Relaxed structures from a DFT study of the aqueous equilibrium [HfF2(OH)2(H2O)2] ⇌ [HfF2(OH)3(H2O)]⁻ + H⁺

They can include metastable forms and fragments. Learned potentials proposed many of the starting structures.

A dissolved species (2 F, 6 H, 1 Hf and 4 O atoms, singlet), relaxed in B3LYP-D4 in a continuum of water:
13
pbc="F F F"
Hf -0.632 -0.467 0.273
F 0.013 -2.039 -0.803
F -1.027 -1.53 1.909
O 0.218 0.593 -1.6
O 1.624 -0.584 0.926
O -2.487 -0.407 -0.469
O -0.51 1.35 1.104
H 0.602 1.478 -1.49
H 2.26 -1.103 0.407
H 0.155 2.045 1.183
H -3.113 0.329 -0.439
H 0.813 0.107 -2.193
H 2.084 0.227 1.193

A dissolved species (2 F, 8 H, 1 Hf and 5 O atoms, singlet), relaxed in B3LYP-D4 in a continuum of water:
16
pbc="F F F"
Hf -0.578 -0.291 -0.554
F -1.918 -0.733 -1.996
F 0.104 -2.128 -1.088
O 0.537 -1.237 1.332
O -2.179 -0.431 0.684
O 1.68 0.034 -1.053
O -0.616 1.544 -1.501
O 0.049 1.373 1.023
H 0.611 -2.199 1.223
H 0.128 -1.099 2.202
H -2.065 -0.277 1.632
H 2.027 0.934 -0.944
H 2.328 -0.557 -0.635
H -1.098 1.562 -2.338
H 0.077 2.225 0.556
H 0.913 1.279 1.457

A dissolved species (2 F, 4 H, 1 Hf and 3 O atoms, singlet), relaxed in B3LYP-D4 in a continuum of water:
10
pbc="F F F"
Hf 0.647 0.077 0.443
F 1.898 0.447 1.942
F 1.985 -1.065 -0.477
O 0.507 1.908 -0.298
O -0.889 -0.431 1.591
O -0.629 -0.828 -1.229
H -0.217 2.53 -0.136
H -1.428 -1.233 1.576
H -1.569 -0.584 -1.267
H -0.305 -0.821 -2.145

A dissolved species (2 F, 6 H, 1 Hf and 4 O atoms, singlet), relaxed in B3LYP-D4 in a continuum of water:
13
pbc="F F F"
Hf -0.763 0.023 -0.617
F -0.911 0.189 -2.593
F -2.732 -0.081 -0.363
O 1.534 0.141 -0.818
O -0.489 -0.17 1.666
O -0.525 1.981 -0.184
O -0.36 -1.954 -0.536
H 0.113 2.448 0.371
H 0.305 -2.459 -0.05
H 2.084 -0.637 -0.63
H -0.109 -0.975 2.054
H -0.168 0.579 2.193
H 2.02 0.916 -0.494

A dissolved species (2 F, 6 H, 1 Hf and 4 O atoms, singlet), relaxed in B3LYP-D4 in a continuum of water:
13
pbc="F F F"
Hf 0.087 -0.584 0.326
F 0.036 -1.12 -1.609
F 0.021 0.798 1.784
O -1.667 0.758 -0.436
O 1.724 -1.57 0.891
O -1.228 -1.888 1.062
O 1.392 1.103 -0.625
H -2.195 -1.875 1.047
H 2.66 -1.346 0.805
H 1.389 1.233 -1.587
H -1.808 0.87 -1.391
H 1.4 1.99 -0.23
H -1.81 1.632 -0.037

A dissolved species with 12 outer waters (2 F, 30 H, 1 Hf and 16 O atoms, singlet), relaxed in B3LYP-D4 in a continuum of water:
49
pbc="F F F"
Hf 1.346 -0.555 -0.636
F 1.68 -0.999 -2.588
F 1.266 0.369 1.19
O -0.115 0.966 -1.459
O 2.757 -1.829 -0.001
O -0.244 -1.732 -0.335
O 2.758 1.175 -1.059
H -1.197 -1.492 -0.292
H 3.327 -2.441 -0.484
H 2.955 1.321 -2.019
H -1.019 0.698 -1.788
H 2.663 2.069 -0.631
H -0.18 1.891 -1.106
O -0.219 3.419 -0.338
H -0.605 4.188 -0.783
H 0.733 3.632 -0.171
O -2.536 0.242 -2.305
H -2.493 -0.288 -3.116
H -2.795 -0.392 -1.59
O -2.986 -1.274 -0.117
H -3.199 -2.198 0.157
H -3.121 -0.691 0.67
O 0.199 -6.062 -1.449
H -0.509 -6.212 -2.095
H 0.387 -6.943 -1.089
O -0.583 -4.271 0.571
H -0.313 -4.893 -0.139
H -0.363 -3.367 0.227
O -0.902 1.91 1.881
H -0.182 1.271 1.699
H -0.832 2.539 1.127
O -3.223 0.457 1.99
H -2.412 1.022 1.941
H -3.965 1.072 1.885
O -3.287 -3.93 0.549
H -2.314 -4.13 0.598
H -3.625 -4.096 1.442
O 2.436 3.526 0.205
H 3.07 4.242 0.05
H 2.565 3.224 1.147
O 3.073 1.042 -3.752
H 2.51 1.645 -4.261
H 2.53 0.237 -3.621
O 2.602 2.351 2.607
H 1.872 2.713 3.163
H 2.218 1.545 2.207
O 0.339 3.311 3.905
H -0.213 2.817 3.251
H 0.147 2.899 4.761

A dissolved species with 12 outer waters (2 F, 30 H, 1 Hf and 16 O atoms, singlet), relaxed in B3LYP-D4 in a continuum of water:
49
pbc="F F F"
Hf 1.156 -0.861 -0.662
F 0.825 -1.088 -2.651
F 1.395 -0.102 1.23
O -0.953 0.207 -0.542
O 2.926 -1.74 -0.687
O 0.091 -2.486 -0.065
O 1.749 1.187 -1.311
H -0.858 -2.414 0.161
H 3.348 -2.341 -0.032
H 1.314 1.582 -2.128
H -1.64 -0.388 -0.141
H 1.771 1.951 -0.664
H -1.338 0.573 -1.382
O 1.234 -3.896 1.889
H 0.776 -3.445 1.12
H 0.83 -4.773 1.969
O -0.424 1.937 1.617
H -0.816 1.533 0.813
H 0.285 1.292 1.813
O -2.058 -1.246 3.324
H -1.084 -1.399 3.398
H -2.173 -0.28 3.482
O 0.685 -1.627 3.422
H 0.856 -2.516 3.039
H 0.974 -1.022 2.708
O -1.295 -1.085 -4.302
H -0.501 -1.197 -3.732
H -1.843 -1.866 -4.13
O -1.899 1.135 -2.889
H -2.795 1.493 -2.981
H -1.847 0.335 -3.475
O 3.873 -3.481 1.27
H 2.957 -3.749 1.529
H 4.276 -4.282 0.903
O -2.258 1.513 3.629
H -3.114 1.862 3.34
H -1.629 1.737 2.899
O 0.517 2.418 -3.304
H -0.398 2.064 -3.22
H 0.483 3.314 -2.902
O -2.486 -1.61 0.705
H -3.414 -1.823 0.531
H -2.399 -1.486 1.694
O 1.58 3.351 0.241
H 0.817 3.046 0.779
H 1.197 3.952 -0.436
O 0.536 4.861 -1.895
H 1.104 5.575 -2.226
H -0.328 5.28 -1.748

A dissolved species with 12 outer waters (2 F, 34 H, 1 Hf and 18 O atoms, singlet), relaxed in B3LYP-D4 in a continuum of water:
55
pbc="F F F"
Hf -0.247 -0.212 -0.231
F -0.827 0.401 -2.083
F 0.496 0.512 1.564
O -1.388 1.895 0.01
O 1.508 -1.172 -0.957
O -2.121 -0.633 0.645
O 1.241 1.522 -0.74
H -2.86 -0.128 0.26
H 2.094 -0.54 -1.398
H 1.303 1.923 -1.638
H -1.121 2.615 -0.623
H 2.158 1.505 -0.362
H -1.319 2.273 0.915
O 0.08 -2.08 1.159
H 1.012 -2.386 1.201
H -0.205 -1.971 2.105
O -1.079 -2.13 -1.38
H -0.401 -2.713 -1.795
H -1.637 -2.704 -0.811
O 0.374 0.499 -4.453
H -0.28 0.59 -5.162
H -0.15 0.361 -3.63
O 2.819 -2.516 0.896
H 2.48 -2.046 0.081
H 3.261 -3.323 0.594
O 3.728 1.475 0.355
H 3.577 0.861 1.118
H 4.357 1.012 -0.219
O -0.643 -1.788 3.754
H -1.364 -1.109 3.682
H -1.072 -2.577 4.117
O 2.982 -0.182 2.41
H 3.083 -1.07 2.007
H 2.047 0.047 2.221
O 1.251 2.74 -3.202
H 1.013 2.009 -3.826
H 2.04 3.172 -3.562
O 1.157 -3.347 -2.438
H 1.444 -2.558 -1.898
H 1.453 -4.12 -1.934
O -4.046 1.294 -0.482
H -4.598 1.638 0.236
H -3.158 1.687 -0.325
O -2.544 0.072 3.207
H -2.416 -0.178 2.25
H -2.126 0.952 3.267
O -2.889 -3.162 0.497
H -2.656 -2.206 0.685
H -2.45 -3.669 1.196
O -0.972 2.407 2.704
H -0.237 1.791 2.492
H -0.564 3.192 3.1
O -0.875 3.837 -1.807
H -0.605 4.681 -1.412
H -0.108 3.555 -2.357

A dissolved species with 12 outer waters (2 F, 34 H, 1 Hf and 18 O atoms, singlet), relaxed in B3LYP-D4 in a continuum of water:
55
pbc="F F F"
Hf -0.767 -0.724 0.815
F -1.239 -0.7 -1.175
F -0.609 0.48 2.454
O -2.431 1.011 0.545
O 1.203 -1.271 0.481
O -2.645 -1.521 1.428
O 0.279 1.271 0.045
H -3.28 -0.798 1.536
H 1.696 -0.928 -0.288
H 0.265 1.427 -0.939
H -2.514 1.337 -0.389
H -0.148 2.079 0.421
H -2.169 1.812 1.04
O -0.162 -2.13 2.614
H 0.572 -2.753 2.407
H -0.901 -2.674 2.975
O -0.857 -3.04 0.071
H -0.263 -3.157 -0.686
H -1.756 -3.3 -0.242
O 2.102 -3.421 1.66
H 1.864 -2.629 1.086
H 1.883 -4.199 1.126
O 2.703 -0.605 -1.9
H 3.297 -1.344 -2.095
H 1.93 -0.717 -2.504
O -3.551 -3.295 -0.346
H -3.382 -2.609 0.358
H -3.952 -4.045 0.117
O 0.352 -0.745 -3.278
H -0.303 -0.867 -2.548
H 0.073 -1.321 -4.005
O 3.841 1.87 -1.427
H 3.567 1.967 -0.489
H 3.475 0.989 -1.676
O 0.121 1.914 -2.566
H 0.871 2.529 -2.769
H 0.282 1.087 -3.065
O -0.979 3.362 1.315
H -0.336 3.352 2.063
H -0.961 4.257 0.946
O 2.296 3.505 -2.952
H 2.906 2.977 -2.372
H 2.213 4.367 -2.516
O 2.733 1.828 1.177
H 3.119 1.022 1.555
H 1.893 1.528 0.754
O 0.852 2.608 3.239
H 0.347 1.778 3.091
H 1.631 2.493 2.657
O -2.544 2.195 -1.907
H -1.612 2.15 -2.228
H -3.069 1.754 -2.592
O -2.529 -3.305 3.367
H -2.672 -4.186 2.989
H -2.734 -2.665 2.625

A dissolved species (2 F, 5 H, 1 Hf and 4 O atoms, charge -1, singlet), relaxed in B3LYP-D4 in a continuum of water:
12
pbc="F F F"
Hf 0.228 -0.217 0.487
F 2.12 0.109 -0.207
F 0.731 1.037 2.027
O 0.509 -1.812 1.712
O -1.775 0.075 0.78
O -0.029 1.8 -0.77
O -0.125 -1.304 -1.234
H 0.58 -1.544 -1.85
H -0.897 1.955 -1.176
H 0.399 -2.722 1.404
H -2.365 0.674 0.302
H 0.622 1.95 -1.475

A dissolved species (2 F, 3 H, 1 Hf and 3 O atoms, charge -1, singlet), relaxed in B3LYP-D4 in a continuum of water:
9
pbc="F F F"
Hf 0.223 0.005 0.117
F -1.568 -0.031 -0.824
F 2.012 0.029 1.056
O 0.154 2.031 0.253
O -0.508 -1.14 1.629
O 1.114 -0.874 -1.486
H -0.598 2.526 -0.101
H -1.429 -1.436 1.626
H 0.6 -1.111 -2.27

A dissolved species (2 F, 5 H, 1 Hf and 4 O atoms, charge -1, singlet), relaxed in B3LYP-D4 in a continuum of water:
12
pbc="F F F"
Hf 0.422 0.187 -0.238
F 1.534 1.034 1.234
F -0.957 -0.737 -1.422
O -1.217 -0.064 1.496
O 0.989 -1.676 0.454
O 1.803 0.461 -1.7
O -0.587 1.966 -0.514
H -1.46 -0.972 1.738
H 0.521 -2.502 0.276
H -1.497 2.071 -0.818
H 2.506 -0.18 -1.879
H -2.055 0.412 1.373

A dissolved species (2 F, 5 H, 1 Hf and 4 O atoms, charge -1, singlet), relaxed in B3LYP-D4 in a continuum of water:
12
pbc="F F F"
Hf 0.595 -0.287 0.265
F -0.299 -1.828 1.285
F 2.413 -0.998 0.725
O 1.318 1.254 -0.891
O 0.208 -1.367 -1.461
O -1.611 0.445 -0.126
O 0.369 0.943 1.893
H 1.479 1.199 -1.842
H -0.339 -2.163 -1.461
H -1.909 0.399 -1.049
H -1.832 1.339 0.183
H -0.39 1.063 2.478

A dissolved species (2 F, 7 H, 1 Hf and 5 O atoms, charge -1, singlet), relaxed in B3LYP-D4 in a continuum of water:
15
pbc="F F F"
Hf 0.14 -0.503 0.174
F 0.85 -1.532 -1.443
F 2.02 -0.558 1.062
O 1.652 1.158 -0.816
O -1.851 -1.075 -0.144
O -0.04 -2.133 1.454
O -0.899 0.811 -1.574
O -0.341 1.074 1.426
H -1.258 1.372 1.488
H -1.836 0.563 -1.491
H -2.147 -1.827 0.387
H 2.421 1.077 -0.226
H 0.787 -2.287 1.931
H -0.869 1.776 -1.481
H 1.372 2.085 -0.749

A dissolved species (2 F, 5 H, 1 Hf and 4 O atoms, charge -1, singlet), relaxed in B3LYP-D4 in a continuum of water:
12
pbc="F F F"
Hf 0.332 -0.064 -0.466
F 1.89 -1.395 -0.427
F -0.808 -1.635 -1.098
O 1.27 1.216 0.824
O -0.309 -1.101 1.588
O -1.399 1.064 -0.417
O 1.024 0.674 -2.228
H -2.236 0.751 -0.787
H -0.378 -0.522 2.364
H 1.19 1.256 1.786
H 0.556 1.373 -2.707
H -1.132 -1.616 1.567

A dissolved species (2 F, 5 H, 1 Hf and 4 O atoms, charge -1, singlet), relaxed in B3LYP-D4 in a continuum of water:
12
pbc="F F F"
Hf 0.147 0.1 -0.486
F 1.581 0.117 0.961
F -1.517 -0.034 -1.64
O 0.48 -1.923 -0.744
O -0.53 1.913 0.236
O -1.282 -0.716 1.257
O 1.359 0.745 -1.98
H -0.229 2.328 1.056
H 0.963 -2.5 -0.139
H -1.416 -0.129 2.019
H 1.503 1.683 -2.168
H -1.06 -1.586 1.627

A dissolved species (2 F, 5 H, 1 Hf and 4 O atoms, charge -1, singlet), relaxed in B3LYP-D4 in a continuum of water:
12
pbc="F F F"
Hf 0.54 0.131 0.106
F 0.192 -1.843 -0.246
F 0.726 2.102 0.562
O -1.798 0.472 -0.198
O -0.138 -0.156 2.045
O 2.544 -0.129 0.303
O 0.468 0.529 -1.916
H -0.653 -0.933 2.303
H -0.29 0.44 -2.507
H 2.989 -0.975 0.162
H -2.183 0.28 -1.069
H -2.398 0.08 0.456

A dissolved species (2 F, 3 H, 1 Hf and 3 O atoms, charge -1, singlet), relaxed in B3LYP-D4 in a continuum of water:
9
pbc="F F F"
Hf -0.157 -0.185 -0.07
F 1.104 1.274 0.544
F -1.423 -1.631 -0.7
O -0.681 0.925 -1.69
O 1.376 -1.512 -0.196
O -1.22 -0.05 1.658
H -0.281 1.792 -1.847
H 2.286 -1.235 -0.017
H -1.003 0.622 2.319

A dissolved species with 12 outer waters (2 F, 29 H, 1 Hf and 16 O atoms, charge -1, singlet), relaxed in B3LYP-D4 in a continuum of water:
48
pbc="F F F"
Hf 0.32 -0.457 -0.543
F 1.392 0.365 1.014
F -1.016 -1.312 -1.874
O -1.45 -0.4 0.934
O 0.588 -2.36 0.268
O 1.962 -0.546 -1.753
O -0.332 1.369 -1.178
H -1.278 -0.968 1.726
H 0.096 -3.171 0.013
H -1.238 1.736 -1.184
H 2.545 -1.318 -1.622
H -1.765 0.484 1.263
O -2.166 2.076 1.718
H -2.661 2.183 2.544
H -1.246 2.422 1.892
O 3.088 -3.029 -0.611
H 2.203 -2.827 -0.205
H 3.733 -2.793 0.071
O 1.458 -0.316 3.66
H 1.104 0.45 4.137
H 1.495 -0.027 2.723
O -3.586 -0.349 -1.821
H -2.681 -0.728 -1.835
H -4.068 -0.888 -1.175
O -3.037 2.251 -0.947
H -3.317 1.339 -1.189
H -2.867 2.225 0.018
O 0.405 2.752 2.084
H 0.711 3.504 1.52
H 0.814 1.956 1.69
O 1.23 4.801 0.449
H 1.362 4.293 -0.399
H 2.109 5.132 0.686
O -1.525 -3.757 -2.865
H -1.373 -2.829 -2.576
H -2.471 -3.806 -3.069
O 3.608 1.594 -1.88
H 4.099 1.611 -1.045
H 3.026 0.787 -1.818
O -0.741 -4.748 -0.424
H -1.518 -4.871 0.142
H -1.105 -4.487 -1.304
O 1.419 3.321 -1.798
H 2.261 2.812 -1.835
H 0.742 2.62 -1.59
O -0.476 -2.164 2.786
H 0.146 -1.57 3.26
H 0.003 -2.365 1.942

A dissolved species with 12 outer waters (2 F, 29 H, 1 Hf and 16 O atoms, charge -1, singlet), relaxed in B3LYP-D4 in a continuum of water:
48
pbc="F F F"
Hf 0.763 -0.664 -0.243
F 2.097 -0.113 1.176
F -0.727 -1.366 -1.499
O -0.781 -1.272 1.325
O 1.449 -2.638 -0.036
O 1.971 -0.182 -1.813
O -0.167 1.197 -0.146
H -0.492 -1.418 2.27
H 0.856 -3.354 -0.33
H -1.093 1.293 -0.448
H 2.644 -0.834 -2.08
H -1.634 -0.761 1.327
O -2.853 1.651 -1.128
H -2.498 1.295 -1.98
H -2.654 2.618 -1.137
O 0.881 1.643 -3.532
H 0.814 2.4 -2.913
H 1.331 0.949 -2.985
O 1.376 0.836 3.633
H 1.797 0.522 2.806
H 0.632 1.387 3.292
O 2.128 -3.233 2.511
H 2.023 -4.19 2.621
H 1.89 -3.052 1.559
O -3.129 0.051 1.105
H -3.054 0.661 0.331
H -3.38 0.616 1.851
O -1.642 0.463 -3.318
H -0.791 0.943 -3.466
H -1.373 -0.287 -2.748
O 0.205 -1.696 3.77
H 0.626 -0.809 3.871
H 0.925 -2.278 3.424
O -0.807 -4.099 -1.288
H -1.465 -4.338 -0.618
H -0.93 -3.136 -1.423
O 0.535 3.447 -1.375
H 1.281 3.902 -0.959
H 0.386 2.611 -0.842
O -2.066 4.315 -1.17
H -2.202 4.758 -0.319
H -1.096 4.127 -1.208
O 3.563 -2.702 -1.785
H 4.375 -2.591 -1.268
H 2.836 -2.737 -1.111
O -0.616 2.263 2.319
H -1.497 1.934 2.553
H -0.438 1.871 1.422

A dissolved species with 12 outer waters (2 F, 31 H, 1 Hf and 17 O atoms, charge -1, singlet), relaxed in B3LYP-D4 in a continuum of water:
51
pbc="F F F"
Hf 0.651 -0.39 -0.511
F -0.112 1.446 -1.174
F 1.891 0.439 0.936
O -1.033 0.388 0.993
O 1.852 -2.103 -0.814
O 1.948 0.203 -2.04
O -0.911 -1.276 -1.558
O 0.217 -1.88 1.232
H -1.695 0.943 0.51
H -1.567 -0.327 1.409
H 2.526 -2.037 -1.51
H 1.737 1.078 -2.394
H -0.799 -2.235 -1.701
H 0.846 -2.616 1.412
H -0.699 -2.163 1.437
O -0.582 2.487 2.861
H -0.732 1.674 2.334
H 0.324 2.762 2.586
O 2.467 -3.436 1.414
H 2.879 -2.72 1.947
H 2.395 -3.026 0.51
O -2.506 -1.86 1.611
H -3.128 -1.934 2.349
H -3.033 -1.607 0.81
O 0.336 4.016 -0.442
H 0.2 3.105 -0.785
H -0.489 4.199 0.056
O 3.786 -1.393 -3.038
H 3.435 -1.774 -3.856
H 3.113 -0.702 -2.765
O 0.129 -4.003 -1.671
H 0.82 -3.378 -1.32
H -0.177 -4.495 -0.895
O 3.395 -1.062 2.648
H 3.038 -0.927 3.538
H 2.85 -0.487 2.068
O 1.887 3.077 1.686
H 1.988 2.141 1.414
H 1.425 3.493 0.92
O -2.741 1.95 -0.497
H -1.964 1.951 -1.088
H -2.634 2.764 0.047
O -3.467 -0.92 -0.761
H -3.504 0.043 -0.616
H -2.541 -1.061 -1.099
O -2.009 4.058 1.141
H -1.56 3.564 1.877
H -2.52 4.768 1.556
O -1.685 -0.094 -3.883
H -1.398 -0.53 -3.039
H -2.653 -0.112 -3.846

A dissolved species with 12 outer waters (2 F, 31 H, 1 Hf and 17 O atoms, charge -1, singlet), relaxed in B3LYP-D4 in a continuum of water:
51
pbc="F F F"
Hf 0.806 0.3 -0.883
F 0.468 2.179 -1.699
F 2.263 1.224 0.234
O -0.856 1.479 0.346
O 1.894 -1.535 -0.82
O 1.799 0.231 -2.727
O -0.936 -0.627 -1.596
O 0.398 -0.705 1.174
H -1.457 2.013 -0.249
H -1.465 0.915 0.849
H 2.565 -1.647 -1.514
H 1.663 1.023 -3.264
H -0.802 -1.566 -1.825
H 1.019 -1.409 1.443
H -0.49 -0.939 1.572
O -1.898 0.854 4.036
H -1.217 1.472 3.661
H -2.697 1.392 4.136
O 3.681 -1.52 -3.264
H 3.311 -2.181 -3.868
H 2.974 -0.813 -3.187
O 2.515 -2.599 1.469
H 2.184 -3.509 1.483
H 2.371 -2.263 0.527
O -2.627 2.731 -1.239
H -2.7 2.079 -1.98
H -3.495 2.722 -0.807
O -0.031 2.496 2.89
H -0.256 2.309 1.957
H 0.88 2.123 2.994
O -3.225 -0.732 -0.145
H -2.387 -0.67 -0.682
H -3.621 0.15 -0.205
O -0.548 2.658 -4.161
H -1.3 2.039 -4.067
H -0.107 2.573 -3.288
O -1.965 -1.241 2.248
H -2.056 -0.481 2.872
H -2.544 -1.041 1.473
O 2.528 1.464 2.908
H 2.502 1.356 1.932
H 2.59 0.544 3.257
O 0.082 -3.383 -1.649
H 0.777 -2.767 -1.29
H -0.318 -3.788 -0.865
O 2.748 -1.163 3.82
H 2.657 -1.704 3.001
H 1.978 -1.398 4.359
O -2.48 0.829 -3.213
H -3.26 0.324 -3.482
H -1.915 0.206 -2.671
